Relaxed structures: R3m MoS2(0001) on P31c Si3N4(10-10)

10 cells of MoS2(0001) on 2 of Si3N4(10-10), with [10-10] along [0001]; the film is strained by +2.0% and −2.5% in the plane and +0.6% along its normal. The learned potential PET-MAD placed the film on the substrate, for up to three pairs of terminations. DFT then relaxed up to 6 Å on each side of the interface, with the rest of the substrate held and the rest of the film rigid, and the same atoms of each slab alone.

The strained slab of R3m MoS2(0001) alone (40 Mo and 80 S atoms), relaxed in r2SCAN+rVV10:
120
Lattice="5.6136 0 0 0 15.4883 0 0 0 35.84" pbc="T T F"
S 2.79 1.473 7.092
S 5.596 3.023 7.093
S 2.789 4.572 7.092
S 5.596 6.12 7.093
S 2.79 7.669 7.093
S 5.595 9.218 7.092
S 2.79 10.766 7.093
S 5.596 12.315 7.092
S 2.789 13.865 7.092
S 5.596 15.414 7.092
Mo 0.929 1.473 8.649
Mo 3.735 3.022 8.649
Mo 0.928 4.571 8.649
Mo 3.735 6.119 8.65
Mo 0.928 7.669 8.649
Mo 3.735 9.217 8.649
Mo 0.928 10.766 8.649
Mo 3.735 12.315 8.649
Mo 0.928 13.864 8.649
Mo 3.735 15.412 8.649
S 2.789 1.474 10.205
S 5.595 3.023 10.205
S 2.788 4.572 10.204
S 5.595 6.121 10.205
S 2.787 7.669 10.205
S 5.595 9.218 10.206
S 2.788 10.768 10.205
S 5.594 12.316 10.205
S 2.787 13.865 10.205
S 5.595 15.414 10.205
S 4.633 1.479 13.246
S 1.826 3.028 13.246
S 4.633 4.577 13.246
S 1.826 6.126 13.246
S 4.633 7.674 13.246
S 1.826 9.223 13.246
S 4.633 10.772 13.246
S 1.826 12.321 13.246
S 4.633 13.87 13.246
S 1.826 15.419 13.246
Mo 2.773 1.478 14.804
Mo 5.58 3.027 14.804
Mo 2.773 4.576 14.804
Mo 5.58 6.124 14.804
Mo 2.773 7.673 14.804
Mo 5.58 9.222 14.804
Mo 2.773 10.771 14.804
Mo 5.58 12.32 14.804
Mo 2.773 13.869 14.804
Mo 5.58 15.417 14.804
S 4.633 1.478 16.361
S 1.826 3.027 16.361
S 4.633 4.575 16.361
S 1.826 6.124 16.361
S 4.633 7.673 16.361
S 1.826 9.222 16.361
S 4.633 10.771 16.361
S 1.826 12.32 16.361
S 4.633 13.869 16.361
S 1.826 15.417 16.361
S 0.89 1.479 19.487
S 3.697 3.028 19.487
S 0.89 4.577 19.487
S 3.697 6.126 19.487
S 0.89 7.674 19.487
S 3.697 9.223 19.487
S 0.89 10.772 19.487
S 3.697 12.321 19.487
S 0.89 13.87 19.487
S 3.697 15.419 19.487
Mo 4.644 1.478 21.044
Mo 1.837 3.027 21.044
Mo 4.644 4.576 21.044
Mo 1.837 6.124 21.044
Mo 4.644 7.673 21.044
Mo 1.837 9.222 21.044
Mo 4.644 10.771 21.044
Mo 1.837 12.32 21.044
Mo 4.644 13.869 21.044
Mo 1.837 15.417 21.044
S 0.891 1.478 22.602
S 3.698 3.027 22.602
S 0.891 4.575 22.602
S 3.698 6.124 22.602
S 0.891 7.673 22.602
S 3.698 9.222 22.602
S 0.891 10.771 22.602
S 3.698 12.32 22.602
S 0.891 13.869 22.602
S 3.698 15.417 22.602
S 2.731 1.482 25.635
S 5.537 3.031 25.635
S 2.731 4.58 25.635
S 5.537 6.129 25.635
S 2.731 7.678 25.635
S 5.537 9.226 25.635
S 2.731 10.775 25.635
S 5.537 12.324 25.635
S 2.731 13.873 25.635
S 5.537 15.422 25.635
Mo 0.871 1.479 27.191
Mo 3.678 3.028 27.191
Mo 0.871 4.577 27.191
Mo 3.678 6.126 27.191
Mo 0.871 7.675 27.191
Mo 3.678 9.224 27.191
Mo 0.871 10.772 27.191
Mo 3.678 12.321 27.191
Mo 0.871 13.87 27.191
Mo 3.678 15.419 27.191
S 2.731 1.48 28.748
S 5.538 3.029 28.748
S 2.731 4.578 28.748
S 5.538 6.127 28.748
S 2.731 7.675 28.748
S 5.538 9.224 28.748
S 2.731 10.773 28.748
S 5.538 12.322 28.748
S 2.731 13.871 28.748
S 5.538 15.419 28.748

The interface (40 Mo, 96 N, 80 S and 72 Si atoms), relaxed in r2SCAN+rVV10:
288
Lattice="5.6136 0 0 0 15.4883 0 0 0 60.48" pbc="T T F"
N 0.843 6.242 7.885
N 0.843 13.987 7.885
N 1.518 1.291 8.068
N 1.518 9.035 8.068
N 2.784 3.973 8.466
N 2.784 11.717 8.466
Si 0.678 0.008 8.576
Si 0.678 7.752 8.576
Si 1.839 5.329 8.768
Si 1.839 13.073 8.768
Si 1.753 2.566 9.077
Si 1.753 10.31 9.077
Si 4.159 3.574 9.735
Si 4.159 11.318 9.735
N 0.137 2.799 9.973
N 0.137 10.543 9.973
N 5.445 0 10.118
N 5.445 7.744 10.118
N 3.015 2.407 10.275
N 3.015 10.151 10.275
N 1.544 5.553 10.441
N 1.544 13.297 10.441
N 4.273 5.07 10.64
N 4.273 12.814 10.64
Si 5.596 6.179 10.895
Si 5.596 13.924 10.895
Si 5.58 1.431 11.163
Si 5.58 9.175 11.163
Si 2.796 5.232 11.558
Si 2.796 12.976 11.558
Si 2.785 2.238 11.925
Si 2.785 9.982 11.925
N 1.443 1.181 12.137
N 1.443 8.926 12.137
N 4.348 1.651 12.424
N 4.348 9.395 12.424
N 2.494 3.848 12.529
N 2.494 11.592 12.529
N 0.181 6.541 12.583
N 0.181 14.285 12.583
N 2.994 6.516 12.678
N 2.994 14.26 12.678
Si 1.587 7.454 13.039
Si 1.587 15.198 13.039
Si 4.447 6.429 13.625
Si 4.447 14.173 13.625
Si 4.447 1.629 14.168
Si 2.806 4.094 14.197
Si 4.447 9.373 14.168
Si 2.806 11.838 14.197
N 4.337 4.9 14.441
N 4.337 12.644 14.441
N 1.644 0 14.746
N 4.45 0 14.746
N 3.025 2.452 14.725
N 1.644 7.744 14.746
N 4.45 7.744 14.746
N 3.025 10.196 14.725
N 0.218 2.452 14.767
N 0.218 10.196 14.767
N 1.53 4.9 15.051
N 1.53 12.644 15.051
Si 1.64 1.629 15.324
Si 5.612 4.094 15.296
Si 1.64 9.373 15.324
Si 5.612 11.838 15.296
Si 1.64 6.429 15.868
Si 1.64 14.173 15.868
Si 4.447 7.431 16.446
Si 4.447 15.175 16.446
N 0.218 6.5 16.859
N 3.025 6.536 16.88
N 0.218 14.244 16.859
N 3.025 14.281 16.88
N 5.298 3.872 16.982
N 5.298 11.616 16.982
N 1.53 1.687 17.057
N 1.53 9.431 17.057
N 4.337 1.158 17.362
N 4.337 8.902 17.362
Si 5.612 2.301 17.633
Si 5.612 10.045 17.633
Si 5.612 5.221 18.017
Si 5.612 12.966 18.017
Si 2.806 1.349 18.182
Si 2.806 9.093 18.182
Si 2.806 6.173 18.566
Si 2.806 13.917 18.566
N 1.53 5.03 18.837
N 1.53 12.774 18.837
N 4.337 5.559 19.142
N 4.337 13.303 19.142
N 2.491 0 19.217
N 2.491 7.744 19.217
N 3.025 2.628 19.34
N 0.218 2.664 19.319
N 0.218 10.409 19.319
N 3.025 10.372 19.34
Si 1.64 3.558 19.753
Si 1.64 11.303 19.753
Si 4.447 2.557 20.331
Si 4.447 10.301 20.331
Si 2.806 0.222 20.903
Si 4.447 5.501 20.875
Si 2.806 7.966 20.903
Si 4.447 13.245 20.875
N 4.337 1.028 21.148
N 4.337 8.772 21.148
N 3.025 6.324 21.432
N 3.025 14.068 21.432
N 1.644 3.872 21.453
N 4.45 3.872 21.453
N 0.218 6.324 21.474
N 1.644 11.616 21.453
N 4.45 11.616 21.453
N 0.218 14.068 21.474
N 1.53 1.028 21.758
N 1.53 8.772 21.758
Si 5.612 0.222 22.002
Si 1.64 5.501 22.031
Si 5.612 7.966 22.002
Si 1.64 13.245 22.031
Si 1.6 2.566 22.58
Si 1.629 10.304 22.556
Si 4.412 11.302 23.148
Si 4.373 3.587 23.161
N 0.194 10.377 23.513
N 0.158 2.64 23.559
N 2.962 2.683 23.617
N 2.987 10.417 23.593
N 5.288 7.72 23.665
N 5.311 15.474 23.694
N 1.529 5.548 23.76
N 1.541 13.267 23.785
N 4.239 5.069 24.049
N 4.309 12.758 24.085
Si 5.582 6.118 24.272
Si 5.599 13.874 24.324
Si 5.599 9.095 24.633
Si 5.537 1.369 24.714
Si 2.761 5.361 25.001
Si 2.808 12.934 24.976
Si 2.78 2.397 25.316
Si 2.774 10.011 25.271
N 1.457 8.923 25.534
N 1.477 1.232 25.582
N 4.347 9.431 25.738
N 4.292 1.72 25.837
N 0.206 6.274 25.924
N 2.568 3.96 26.04
N 2.559 11.563 26.033
N 0.258 14.19 25.992
N 3.071 14.31 26.063
Si 1.635 15.138 26.14
N 2.938 6.711 26.198
Si 1.337 7.458 26.476
Si 4.542 6.462 27.099
Si 4.554 14.178 27.191
Si 4.594 9.178 27.417
Si 4.262 1.428 27.576
Si 3.335 3.993 27.612
Si 3.41 11.527 27.559
N 5.588 7.861 27.71
N 4.391 12.725 27.957
N 4.876 0.04 28.103
N 4.232 5.229 28.132
N 3.457 10 28.223
N 3.293 2.506 28.293
S 1.738 6.064 31.021
S 4.545 7.619 31.013
S 1.739 9.175 31
S 4.572 10.744 31.019
S 1.754 12.288 30.996
S 4.567 13.847 31.03
S 1.75 15.391 31.027
S 4.564 1.445 31.071
S 1.726 2.985 31.062
S 4.553 4.506 31.071
Mo 2.697 1.437 32.604
Mo 5.498 2.983 32.637
Mo 2.69 4.532 32.606
Mo 5.493 6.081 32.587
Mo 2.686 7.631 32.564
Mo 5.497 9.181 32.563
Mo 2.699 10.729 32.551
Mo 5.508 12.284 32.573
Mo 2.704 13.829 32.571
Mo 5.508 15.375 32.602
S 1.739 6.098 34.138
S 4.542 7.642 34.125
S 1.745 9.187 34.113
S 4.552 10.729 34.119
S 1.757 12.271 34.116
S 4.555 13.816 34.141
S 1.757 15.362 34.146
S 4.551 1.422 34.174
S 1.755 2.985 34.172
S 4.546 4.55 34.17
S 0.747 1.437 37.235
S 3.554 2.986 37.235
S 0.747 4.534 37.235
S 3.554 6.083 37.235
S 0.747 7.632 37.235
S 3.554 9.181 37.235
S 0.747 10.73 37.235
S 3.554 12.279 37.235
S 0.747 13.827 37.235
S 3.554 15.376 37.235
Mo 4.5 1.436 38.792
Mo 1.694 2.984 38.792
Mo 4.5 4.533 38.792
Mo 1.694 6.082 38.792
Mo 4.5 7.631 38.792
Mo 1.694 9.18 38.792
Mo 4.5 10.729 38.792
Mo 1.694 12.277 38.792
Mo 4.5 13.826 38.792
Mo 1.694 15.375 38.792
S 0.748 1.435 40.349
S 3.554 2.984 40.349
S 0.748 4.533 40.349
S 3.554 6.082 40.349
S 0.748 7.631 40.349
S 3.554 9.18 40.349
S 0.748 10.729 40.349
S 3.554 12.277 40.349
S 0.748 13.826 40.349
S 3.554 15.375 40.349
S 2.618 1.437 43.475
S 5.425 2.986 43.475
S 2.618 4.534 43.475
S 5.425 6.083 43.475
S 2.618 7.632 43.475
S 5.425 9.181 43.475
S 2.618 10.73 43.475
S 5.425 12.279 43.475
S 2.618 13.827 43.475
S 5.425 15.376 43.475
Mo 0.758 1.436 45.032
Mo 3.565 2.984 45.032
Mo 0.758 4.533 45.032
Mo 3.565 6.082 45.032
Mo 0.758 7.631 45.032
Mo 3.565 9.18 45.032
Mo 0.758 10.729 45.032
Mo 3.565 12.277 45.032
Mo 0.758 13.826 45.032
Mo 3.565 15.375 45.032
S 2.619 1.435 46.59
S 5.425 2.984 46.59
S 2.619 4.533 46.59
S 5.425 6.082 46.59
S 2.619 7.631 46.59
S 5.425 9.18 46.59
S 2.619 10.729 46.59
S 5.425 12.277 46.59
S 2.619 13.826 46.59
S 5.425 15.375 46.59
S 4.458 1.44 49.623
S 1.652 2.989 49.623
S 4.458 4.538 49.623
S 1.652 6.086 49.623
S 4.458 7.635 49.623
S 1.652 9.184 49.623
S 4.458 10.733 49.623
S 1.652 12.282 49.623
S 4.458 13.831 49.623
S 1.652 15.379 49.623
Mo 2.599 1.437 51.179
Mo 5.406 2.986 51.179
Mo 2.599 4.535 51.179
Mo 5.406 6.084 51.179
Mo 2.599 7.632 51.179
Mo 5.406 9.181 51.179
Mo 2.599 10.73 51.179
Mo 5.406 12.279 51.179
Mo 2.599 13.828 51.179
Mo 5.406 15.377 51.179
S 4.459 1.438 52.736
S 1.652 2.987 52.736
S 4.459 4.535 52.736
S 1.652 6.084 52.736
S 4.459 7.633 52.736
S 1.652 9.182 52.736
S 4.459 10.731 52.736
S 1.652 12.28 52.736
S 4.459 13.828 52.736
S 1.652 15.377 52.736
